Relaxed structures from a DFT study of the aqueous equilibrium [Cu(H2O)6]²⁺ + SO3²⁻ ⇌ [Cu(SO3)(H2O)3] + 3 H2O; ligand, in any protonation state: sulfite

They can include metastable forms and fragments. Learned potentials proposed many of the starting structures.

A dissolved species (1 Cu, 8 H, 7 O and 1 S atoms, doublet), relaxed in B3LYP-D4 in a continuum of water:
17
pbc="F F F"
Cu 0.129 0.361 0.006
O -0.399 -2.668 0.374
S 0.318 -1.838 -0.641
O -0.318 -1.97 -1.987
O 1.771 -2.185 -0.691
O 0.044 2.371 0.476
O -1.021 -0.303 1.76
O 2.171 0.321 0.492
O -1.154 0.674 -1.638
H 0.383 2.581 1.362
H -0.849 2.752 0.446
H -1.07 -1.264 1.573
H -1.94 0.009 1.762
H 2.69 1.025 0.071
H 2.485 -0.522 0.099
H -2.074 0.862 -1.389
H -1.167 -0.206 -2.074

A dissolved species (1 Cu, 10 H, 8 O and 1 S atoms, doublet), relaxed in B3LYP-D4 in a continuum of water:
20
pbc="F F F"
Cu 0.209 0.009 -0.167
O -2.709 -0.721 0.623
S -1.565 -0.018 1.282
O -1.153 -0.709 2.541
O -1.923 1.413 1.559
O 0.345 -2.233 -0.27
O 1.537 -0.222 1.619
O 1.833 0.171 -1.441
O -1.282 -0.226 -1.818
O 0.09 2.231 -0.139
H 0.189 -2.557 -1.171
H 1.229 -2.557 -0.037
H 0.869 -0.437 2.301
H 1.929 0.619 1.905
H 2.053 -0.669 -1.875
H 1.692 0.804 -2.164
H -1.499 0.613 -2.254
H -2.076 -0.455 -1.293
H 0.867 2.638 0.276
H -0.633 2.305 0.524

A dissolved species (1 Cu, 6 H, 6 O and 1 S atoms, doublet), relaxed in B3LYP-D4 in a continuum of water:
14
pbc="F F F"
Cu 0.351 0.153 -0.056
O 1.252 -1.509 -0.614
S 1.039 -1.297 -2.175
O 0.367 0.136 -2.029
O 2.384 -1.092 -2.781
O -0.23 2.087 0.161
O -1.773 -0.626 0.398
O 0.877 0.072 1.906
H -0.802 2.259 0.929
H -0.717 2.428 -0.608
H -2.354 -0.503 -0.37
H -1.756 -1.587 0.535
H 1.202 -0.804 2.174
H 0.16 0.284 2.529

A dissolved species (1 Cu, 4 H, 5 O and 1 S atoms, doublet), relaxed in B3LYP-D4 in a continuum of water:
11
pbc="F F F"
Cu 0.01 -0.021 0.017
O 1.434 -1.332 0.251
S 0.75 -2.107 1.467
O -0.505 -1.124 1.539
O 1.578 -1.854 2.674
O -1.554 1.221 0.056
O 0.82 0.974 -1.515
H 1.468 0.465 -2.032
H -2.338 0.867 0.51
H 0.204 1.362 -2.16
H -1.866 1.55 -0.805

A dissolved species with 12 outer waters (1 Cu, 30 H, 18 O and 1 S atoms, doublet), relaxed in B3LYP-D4 in a continuum of water:
50
pbc="F F F"
Cu 0.193 -0.19 1.122
O 0.441 -2.147 0.701
S 0.278 -2.027 -0.86
O 0.092 -0.447 -0.874
O 1.632 -2.304 -1.446
O 0.158 1.797 1.173
O -1.97 -0.38 1.88
O 0.969 -0.226 2.966
H -0.405 2.042 1.95
H -0.262 2.252 0.379
H -2.652 -0.201 1.18
H -2.072 -1.324 2.122
H 1.947 -0.412 2.869
H 0.595 -0.95 3.54
O 1.296 3.643 -2.364
H 1.677 2.735 -2.242
H 1.12 3.72 -3.314
O -1.516 -3.096 2.345
H -0.82 -2.961 1.658
H -1.919 -3.959 2.172
O 3.563 -0.618 2.488
H 3.901 -1.463 2.82
H 3.608 -0.693 1.497
O -0.085 -2.182 4.482
H -0.677 -2.611 3.819
H -0.678 -1.82 5.158
O -0.952 3.057 -0.868
H -1.402 2.334 -1.367
H -0.197 3.331 -1.442
O 3.668 -0.768 -0.226
H 3.029 -1.426 -0.579
H 3.359 0.063 -0.64
O -3.798 0.218 -0.027
H -3.242 0.403 -0.828
H -4.354 -0.538 -0.27
O -2.04 0.801 -1.991
H -2.14 0.649 -2.96
H -1.265 0.268 -1.694
O -1.565 1.954 3.288
H -2.315 2.56 3.191
H -1.885 1.088 2.946
O 2.692 -0.907 -3.636
H 2.099 -0.956 -4.401
H 2.274 -1.478 -2.954
O -2.385 0.445 -4.71
H -1.65 0.812 -5.227
H -2.428 -0.486 -4.979
O 2.205 1.143 -1.814
H 1.426 0.666 -1.45
H 2.451 0.588 -2.588

A dissolved species with 12 outer waters (1 Cu, 32 H, 19 O and 1 S atoms, doublet), relaxed in B3LYP-D4 in a continuum of water:
53
pbc="F F F"
Cu -0.188 0.705 -0.163
O -0.03 -1.097 -1.082
S 0.09 -0.522 -2.554
O -0.163 0.979 -2.15
O 1.543 -0.609 -2.927
O 0.083 2.595 0.372
O -2.427 0.58 0.302
O 0.376 0.045 1.659
H -0.738 3.163 0.427
H 0.691 3.04 -0.285
H -2.665 -0.34 0.043
H -2.458 0.572 1.284
H 0.612 -0.92 1.581
H -0.396 0.095 2.283
O 3.198 1.288 -1.601
H 2.633 0.632 -2.063
H 3.19 1.012 -0.653
O -2.573 -2.515 2.438
H -2.582 -2.443 1.458
H -1.795 -3.09 2.633
O 1.818 3.61 -1.385
H 2.339 2.776 -1.542
H 1.378 3.795 -2.229
O -0.308 -4.072 2.787
H 0.114 -3.963 3.653
H 0.253 -3.55 2.162
O -2.482 -2.101 -0.326
H -1.585 -1.92 -0.693
H -2.969 -2.577 -1.015
O -2.057 4.189 0.483
H -2.444 4.24 1.37
H -2.726 3.702 -0.068
O 3.217 0.553 1.065
H 2.309 0.546 1.418
H 3.456 -0.398 0.979
O 1.071 -2.476 1.05
H 0.741 -2.267 0.152
H 2.056 -2.451 0.97
O 3.521 -2.35 -2.095
H 2.771 -1.778 -2.377
H 3.275 -3.245 -2.374
O 3.734 -2.127 0.59
H 3.73 -2.248 -0.397
H 4.466 -2.662 0.931
O -1.957 0.039 2.981
H -2.195 0.325 3.875
H -2.215 -0.922 2.902
O -1.973 2.688 -3.271
H -1.314 2.032 -2.938
H -2.327 2.301 -4.085
O -3.652 2.638 -1.068
H -3.314 1.84 -0.599
H -3.131 2.664 -1.905
